Relaxed surfaces of CaAlB4 (Cmmm)

Miller indices refer to the conventional cell with roughly a = 7.4 Å, b = 9.4 Å, c = 3.6 Å. A slab's termination, or an adsorbate's site, needn't be the most stable one. Unless it was free, the lattice is the bulk crystal's, which may come from another functional.

A (131) slab (10 Al, 40 B and 10 Ca atoms), relaxed in r2SCAN:
60
Lattice="6.9482 0 0 -2.2097 7.8769 0 0 0 25.0332" pbc="T T F"
Ca 4.299 6.137 7.599
B 0.511 0.711 7.722
B 4.042 3.435 7.717
B -0.438 7.658 7.689
Al 2.461 1.883 7.791
Ca -0.156 3.445 8.027
B 1.577 5.478 7.989
B 2.536 4.098 8.23
B 4.63 2.005 8.42
B 0.057 6.124 8.379
Al 1.752 7.636 8.441
B 5.962 0.861 8.521
B 3.519 1.75 9.801
B 2.162 2.873 9.784
B -0.999 5.485 9.751
Al 4.22 4 9.894
B 3.396 7.574 10.008
Ca 1.29 0.327 10.144
B 4.339 6.152 10.502
Ca 1.688 5.47 10.551
B 3.963 0.309 10.714
Al 5.695 1.847 10.679
B -0.54 4.073 10.707
B 0.771 2.905 10.819
B 5.26 3.787 11.997
B 3.934 4.947 11.962
Al -0.967 6.007 12.091
B 0.783 7.523 12.078
B 0.377 1.727 12.239
Ca 3.033 2.393 12.303
Ca 3.443 7.504 12.73
B 1.361 0.293 12.794
Al 0.495 3.89 12.942
B 5.694 2.374 12.955
B 1.216 6.11 13.036
B 2.542 4.95 13.071
B -1.243 6.992 14.214
B 4.723 1.712 14.319
B 0.068 5.824 14.326
Al 2.991 0.173 14.354
B 2.137 3.745 14.531
Ca 4.788 4.427 14.482
Ca 0.447 1.693 14.889
B 3.08 2.323 15.025
Al 2.257 5.897 15.139
B 5.167 0.271 15.233
B 4.314 7.024 15.249
B 0.527 4.413 15.282
B 2.724 1.16 16.513
B 4.056 0.015 16.614
Al 4.724 2.261 16.592
B -0.529 3.773 16.655
B 3.94 5.799 16.803
B 4.899 4.419 17.044
Ca -0.316 6.452 17.006
Al 6.225 0.137 17.242
B 1.227 1.31 17.311
B -0.034 2.239 17.345
B 2.434 6.462 17.316
Ca 2.177 3.76 17.434

A (221) slab (10 Al, 40 B and 10 Ca atoms), relaxed in r2SCAN:
60
Lattice="6.017 0 0 1.4587 9.0758 0 0 0 25.0476" pbc="T T F"
Ca 5.992 5.574 7.563
B 5.186 8.082 7.718
B 6.753 8.073 7.731
B 4.417 3.55 7.786
Al 4.515 1.207 7.856
B 1.52 3.379 8.009
Ca 1.489 0.689 8.126
Al 2.915 5.127 8.174
B 5.93 2.936 8.277
B 3.049 2.801 8.428
B 2.036 7.255 8.515
B 3.874 7.283 8.487
B 3.572 1.718 9.788
B 5.439 1.725 9.788
B 4.431 6.194 9.807
Al 4.569 3.841 10.006
B 1.538 6.086 9.958
Ca 5.996 8.296 10.163
B 5.938 5.632 10.517
Al 2.907 7.867 10.549
Ca 1.493 3.387 10.556
B 3.056 5.518 10.635
B 0.559 0.845 10.825
B 2.452 0.846 10.809
B 3.559 4.445 11.971
B 5.466 4.451 11.963
B 4.416 8.863 12.114
Al 4.574 6.523 12.22
B 1.548 8.755 12.236
Ca 4.522 1.918 12.321
Ca 1.495 6.064 12.727
Al 1.443 1.459 12.828
B 5.928 8.302 12.812
B 3.06 8.195 12.933
B 2.458 3.537 13.076
B 6.568 3.531 13.085
B 3.565 7.135 14.238
B 5.458 7.137 14.222
B 2.961 2.464 14.412
Al 3.11 0.115 14.499
B 6.096 2.35 14.53
Ca 4.524 4.595 14.492
Ca 1.48 8.761 14.885
Al 1.448 4.141 15.041
B 4.479 1.896 15.09
B 1.586 1.788 15.241
B 2.445 6.264 15.26
B 6.595 6.257 15.259
B 3.98 0.727 16.533
B 2.143 0.699 16.561
B 2.968 5.181 16.62
B 6.104 5.045 16.771
Al 3.102 2.854 16.873
Ca 4.528 7.293 16.922
B 4.497 4.603 17.038
Al 1.502 6.775 17.192
B 1.6 4.432 17.262
B 2.29 8.976 17.33
B 6.74 8.984 17.317
Ca 6.042 2.407 17.485

A (111) slab (8 Al, 32 B and 8 Ca atoms), relaxed in r2SCAN with the first 16 atoms held:
48
Lattice="6.017 0 0 1.4587 6.7934 0 0 0 26.6418" pbc="T T F"
Ca 5.986 5.794 11.364
Al 2.901 5.206 11.714
B 3.561 1.488 11.906
B 5.462 1.499 11.899
B 0.555 0.278 12.626
B 2.456 0.29 12.619
Al 4.574 3.365 12.81
Ca 1.49 2.777 13.16
B 4.423 5.634 13.482
B 1.54 5.489 13.567
B 5.936 4.859 13.943
B 3.053 4.714 14.029
Ca 4.527 0.778 14.35
Al 1.443 0.19 14.7
B 3.561 3.265 14.892
B 5.462 3.276 14.885
B 1.659 1.699 7.73
B 4.682 0.673 7.768
B 0.231 0.986 7.842
B 3.186 1.299 8.079
Ca 5.934 3.89 8.171
Al 2.824 3.389 8.813
B 6.943 6.417 8.883
B 5.162 6.467 8.876
B 2.031 5.276 9.541
B 3.957 5.268 9.461
Al 4.512 1.63 9.912
Ca 1.515 0.947 10.192
B 4.435 3.879 10.455
B 1.531 3.714 10.572
B 5.933 3.08 10.91
B 3.05 2.985 11.069
B 0.558 2.058 15.622
B 2.448 2.071 15.615
Al 4.566 5.137 15.793
Ca 1.481 4.607 16.055
B 2.963 0.608 16.493
B 6.093 0.516 16.653
B 5.93 6.677 16.983
B 3.046 6.497 17.071
Ca 4.515 2.597 17.465
Al 1.474 2.045 17.655
B 5.448 5.052 17.912
B 3.605 5.034 17.954
B 2.276 4.099 18.432
B 6.719 4.027 18.451
Al 3.074 0.097 18.739
Ca 1.473 6.357 19.264

A (011) slab (14 Al, 56 B and 14 Ca atoms), relaxed in r2SCAN:
84
Lattice="7.4064 0 0 0 10.1013 0 0 0 26.1083" pbc="T T F"
Ca 0 2.011 7.418
B 0 5.747 7.368
B 1.509 5.402 7.616
B 5.897 5.402 7.616
Al 2.386 0.131 8.153
Al 5.02 0.131 8.153
B 2.868 4.805 8.216
B 4.538 4.805 8.216
B 0 4.38 8.568
Ca 0 8.276 8.579
B 1.637 3.675 8.771
B 5.769 3.675 8.771
Ca 3.703 7.361 8.868
B 2.029 2.028 9.279
B 5.377 2.028 9.279
B 3.703 1.451 9.463
B 0.888 0.606 9.733
B 6.518 0.606 9.733
Al 1.357 5.594 9.936
Al 6.05 5.594 9.936
B 3.703 9.888 10.018
B 2.06 9.258 10.173
B 5.346 9.258 10.173
Ca 3.703 3.827 10.476
Ca 0 2.971 10.802
B 1.642 7.637 10.776
B 5.764 7.637 10.776
B 0 7.045 11.038
Al 2.346 1.198 11.408
Al 5.06 1.198 11.408
B 2.824 6.253 11.42
B 4.582 6.253 11.42
B 0 5.47 11.825
B 1.642 4.839 12.021
B 5.765 4.839 12.021
Ca 0 9.505 11.992
Ca 3.703 8.622 12.328
B 2.056 3.211 12.589
B 5.35 3.211 12.589
B 3.703 2.611 12.787
B 0.908 1.793 13.054
B 6.499 1.793 13.054
Al 1.362 6.844 13.054
Al 6.044 6.844 13.054
B 3.703 0.975 13.322
B 2.056 0.374 13.519
B 5.35 0.374 13.519
Ca 3.703 5.065 13.78
Ca 0 4.182 14.116
B 1.642 8.848 14.087
B 5.765 8.848 14.087
B 0 8.217 14.283
Al 2.346 2.388 14.701
Al 5.06 2.388 14.701
B 2.824 7.434 14.688
B 4.582 7.434 14.688
B 0 6.642 15.071
Ca 0 0.614 15.306
B 1.642 6.05 15.333
B 5.764 6.05 15.333
Ca 3.703 9.86 15.632
B 2.06 4.429 15.935
B 5.346 4.429 15.935
B 3.703 3.799 16.09
Al 1.357 8.093 16.172
Al 6.05 8.093 16.172
B 0.888 2.98 16.375
B 6.518 2.98 16.375
B 3.703 2.134 16.645
B 2.029 1.558 16.829
B 5.377 1.558 16.829
Ca 3.703 6.326 17.24
B 1.637 10.012 17.337
B 5.769 10.012 17.337
Ca 0 5.411 17.529
B 0 9.307 17.54
B 2.868 8.882 17.892
B 4.538 8.882 17.892
Al 2.386 3.455 17.955
Al 5.02 3.455 17.955
B 1.509 8.285 18.493
B 5.897 8.285 18.493
Ca 0 1.575 18.69
B 0 7.94 18.74

A (041) slab (12 Al, 48 B and 12 Ca atoms), relaxed in r2SCAN:
72
Lattice="7.4064 0 0 -3.7032 8.4134 0 0 0 26.7717" pbc="T T F"
B -1.463 6.731 7.603
Ca 3.68 4.432 7.85
B 0.059 6.518 8.163
B 5.373 2.169 8.348
B 2.095 2.287 8.348
Al 2.356 0.182 8.448
Ca 0.04 3.834 8.535
Al 5.067 0.002 8.626
B 3.735 1.899 8.608
B 1.467 6.12 8.804
B -1.621 5.909 8.898
B 6.532 1.418 9.445
B 0.926 1.439 9.465
Ca 3.741 7.312 10
B 2.05 5.163 10.145
B 3.714 0.946 10.189
B -2.016 5.042 10.216
Al 5.072 2.841 10.484
Al 2.341 2.897 10.468
B 2.063 0.578 10.705
B 3.697 4.768 10.66
B 5.354 0.582 10.751
Ca -0.022 6.799 10.862
B -0.89 4.268 11.437
B 0.887 4.296 11.41
Ca 0.01 1.785 12.012
B 3.702 3.815 12.129
B -2.058 8.008 12.133
B 2.058 8.01 12.149
Al -2.348 5.729 12.42
Al 2.342 5.746 12.396
B 2.059 3.46 12.669
B 5.35 3.454 12.674
B 3.703 7.652 12.656
Ca 3.698 1.266 12.8
B -0.904 7.173 13.384
B 0.904 7.177 13.388
Ca 0.005 4.671 13.971
B 1.644 2.477 14.102
B 5.76 2.484 14.098
B 3.704 6.699 14.116
Al 1.362 0.192 14.376
Al 6.051 0.208 14.352
B 0.001 2.122 14.643
B -2.058 6.341 14.623
B 2.058 6.342 14.639
Ca 3.693 4.152 14.76
B 4.594 1.669 15.334
B 2.816 1.641 15.362
Ca 0.022 7.552 15.91
B -1.651 5.355 16.02
B 0.006 1.169 16.112
B 1.641 5.359 16.066
Al 1.362 3.041 16.304
Al 6.038 3.096 16.287
B 1.653 0.774 16.627
B 5.719 0.895 16.556
B -0.01 4.991 16.582
Ca 3.665 7.038 16.772
B 2.777 4.498 17.307
B 4.578 4.519 17.327
B 5.324 0.029 17.874
B -1.467 8.23 17.968
Al -1.364 5.936 18.145
Ca 3.663 2.103 18.237
B -0.032 4.038 18.164
Al 1.347 5.755 18.324
B 1.608 3.65 18.424
B 5.736 3.768 18.423
B -0.059 7.832 18.608
Ca 0.023 1.505 18.921
B 1.463 7.62 19.169
